Relaxed surfaces of Cr3Mo2O12 (Pbcn)

Miller indices refer to the conventional cell with roughly a = 12.2 Å, b = 8.4 Å, c = 8.4 Å. A slab's termination, or an adsorbate's site, needn't be the most stable one. Unless it was free, the lattice is the bulk crystal's, which may come from another functional.

A (100) slab with OH added as an adsorbate (12 Cr, 1 H, 8 Mo and 49 O atoms, net moment 1 μB), relaxed in r2SCAN with the first 36 atoms held:
70
Lattice="8.2647 0 0 0 8.3872 0 0 0 27.2924" pbc="T T F"
O 1.194 0.515 5.779
O 5.327 7.87 5.778
O 7.342 2.116 6.429
O 3.207 6.272 6.427
Mo 0.199 1.015 7.049
Mo 4.331 7.371 7.048
O 3.428 0.36 7.858
O 7.559 8.028 7.859
O 2.915 4.033 8.194
O 7.049 4.353 8.196
O 1.27 1.938 8.352
Cr 3.218 2.109 8.376
O 5.12 2.392 8.376
O 0.987 5.996 8.376
Cr 7.35 6.278 8.375
O 5.401 6.447 8.35
Cr 6.214 3.343 9.175
Cr 2.081 5.044 9.174
O 7.28 2.367 10.012
O 3.147 6.018 10.012
O 1.215 4.097 10.189
O 5.348 4.289 10.192
O 2.943 1.952 10.265
Cr 0.92 2.158 10.278
Cr 5.052 6.228 10.278
O 7.075 6.435 10.264
O 0.796 0.229 10.497
O 4.928 8.157 10.495
Mo 3.948 0.885 11.464
Mo 8.08 7.5 11.464
O 0.793 2.316 12.225
O 4.925 6.073 12.224
O 7.057 0.034 12.417
O 2.924 4.159 12.376
O 7.057 4.23 12.376
O 2.924 8.351 12.416
O 4.935 1.885 12.553
O 0.797 6.503 12.564
Mo 8.08 3.308 13.324
Mo 3.939 5.085 13.339
O 4.932 3.957 14.302
O 0.8 4.416 14.297
Cr 5.048 2.045 14.486
O 7.067 2.22 14.506
O 2.949 6.115 14.535
Cr 0.984 6.336 14.501
O 5.363 0.088 14.568
O 1.224 8.286 14.564
O 3.13 1.851 14.726
O 7.306 6.572 14.787
Cr 2.081 0.864 15.562
Cr 6.196 7.511 15.585
O 5.054 6.511 16.305
O 0.971 1.785 16.389
Cr 7.335 2.062 16.384
O 5.388 2.225 16.422
O 1.339 6.132 16.448
O 2.952 8.27 16.519
O 6.992 0.13 16.596
Cr 3.236 6.315 16.71
O 7.527 3.85 16.786
O 3.4 4.486 16.909
Mo 4.335 3.144 17.733
Mo 0.187 5.149 17.677
O 7.342 6.266 18.296
O 3.263 2.007 18.396
O 3.254 6.58 18.424
H 3.189 7.522 18.664
O 5.366 3.674 18.961
O 1.052 4.505 18.971

A (100) slab (12 Cr, 8 Mo and 48 O atoms), relaxed in HSE06+D4 with the first 36 atoms held:
68
Lattice="8.2647 0 0 0 8.3872 0 0 0 27.2924" pbc="T T F"
O 1.194 0.515 5.779
O 5.327 7.87 5.778
O 7.342 2.116 6.429
O 3.207 6.272 6.427
Mo 0.199 1.015 7.049
Mo 4.331 7.371 7.048
O 3.428 0.36 7.858
O 7.559 8.028 7.859
O 2.915 4.033 8.194
O 7.049 4.353 8.196
O 1.27 1.938 8.352
Cr 3.218 2.109 8.376
O 5.12 2.392 8.376
O 0.987 5.996 8.376
Cr 7.35 6.278 8.375
O 5.401 6.447 8.35
Cr 6.214 3.343 9.175
Cr 2.081 5.044 9.174
O 7.28 2.367 10.012
O 3.147 6.018 10.012
O 1.215 4.097 10.189
O 5.348 4.289 10.192
O 2.943 1.952 10.265
Cr 0.92 2.158 10.278
Cr 5.052 6.228 10.278
O 7.075 6.435 10.264
O 0.796 0.229 10.497
O 4.928 8.157 10.495
Mo 3.948 0.885 11.464
Mo 8.08 7.5 11.464
O 0.793 2.316 12.225
O 4.925 6.073 12.224
O 7.057 0.034 12.417
O 2.924 4.159 12.376
O 7.057 4.23 12.376
O 2.924 8.351 12.416
O 4.908 1.856 12.57
O 0.776 6.53 12.57
Mo 8.079 3.311 13.307
Mo 3.947 5.077 13.307
O 4.907 3.962 14.266
O 0.775 4.425 14.267
Cr 5.067 2.037 14.525
O 7.081 2.273 14.525
O 2.949 6.116 14.525
Cr 0.935 6.351 14.526
O 5.367 0.084 14.609
O 1.234 8.304 14.609
O 3.143 1.812 14.799
O 7.276 6.576 14.799
Cr 2.084 0.852 15.613
Cr 6.216 7.535 15.614
O 1.005 1.784 16.409
Cr 7.35 2.092 16.426
O 5.416 2.268 16.438
O 1.284 6.12 16.438
Cr 3.218 6.296 16.427
O 5.137 6.604 16.409
O 7.034 0.146 16.583
O 2.902 8.242 16.583
O 7.597 3.837 16.931
O 3.465 4.551 16.93
Mo 4.346 3.18 17.734
Mo 0.213 5.208 17.735
O 3.234 2.088 18.348
O 7.366 6.3 18.349
O 5.34 3.668 18.99
O 1.208 4.72 18.99

A (100) slab with OH added as an adsorbate (12 Cr, 1 H, 8 Mo and 49 O atoms, net moment 1 μB), relaxed in HSE06+D4 with the first 36 atoms held:
70
Lattice="8.2647 0 0 0 8.3872 0 0 0 27.2924" pbc="T T F"
O 1.194 0.515 5.779
O 5.327 7.87 5.778
O 7.342 2.116 6.429
O 3.207 6.272 6.427
Mo 0.199 1.015 7.049
Mo 4.331 7.371 7.048
O 3.428 0.36 7.858
O 7.559 8.028 7.859
O 2.915 4.033 8.194
O 7.049 4.353 8.196
O 1.27 1.938 8.352
Cr 3.218 2.109 8.376
O 5.12 2.392 8.376
O 0.987 5.996 8.376
Cr 7.35 6.278 8.375
O 5.401 6.447 8.35
Cr 6.214 3.343 9.175
Cr 2.081 5.044 9.174
O 7.28 2.367 10.012
O 3.147 6.018 10.012
O 1.215 4.097 10.189
O 5.348 4.289 10.192
O 2.943 1.952 10.265
Cr 0.92 2.158 10.278
Cr 5.052 6.228 10.278
O 7.075 6.435 10.264
O 0.796 0.229 10.497
O 4.928 8.157 10.495
Mo 3.948 0.885 11.464
Mo 8.08 7.5 11.464
O 0.793 2.316 12.225
O 4.925 6.073 12.224
O 7.057 0.034 12.417
O 2.924 4.159 12.376
O 7.057 4.23 12.376
O 2.924 8.351 12.416
O 4.91 1.867 12.56
O 0.787 6.527 12.56
Mo 8.082 3.315 13.304
Mo 3.939 5.084 13.316
O 4.915 3.968 14.278
O 0.784 4.426 14.263
Cr 5.058 2.066 14.503
O 7.076 2.258 14.51
O 2.959 6.105 14.514
Cr 1.006 6.344 14.502
O 5.381 0.087 14.567
O 1.249 8.307 14.56
O 3.119 1.855 14.753
O 7.307 6.603 14.786
Cr 2.087 0.864 15.558
Cr 6.197 7.515 15.564
O 5.074 6.519 16.264
O 0.987 1.747 16.393
Cr 7.335 2.058 16.4
O 5.403 2.247 16.424
O 1.363 6.119 16.434
O 2.955 8.273 16.491
O 6.965 0.109 16.588
Cr 3.246 6.313 16.673
O 7.581 3.837 16.8
O 3.433 4.497 16.88
Mo 4.342 3.162 17.714
Mo 0.219 5.145 17.665
O 7.383 6.25 18.279
O 3.274 2.036 18.363
O 3.299 6.593 18.365
H 3.238 7.532 18.605
O 5.357 3.684 18.937
O 1.094 4.527 18.947
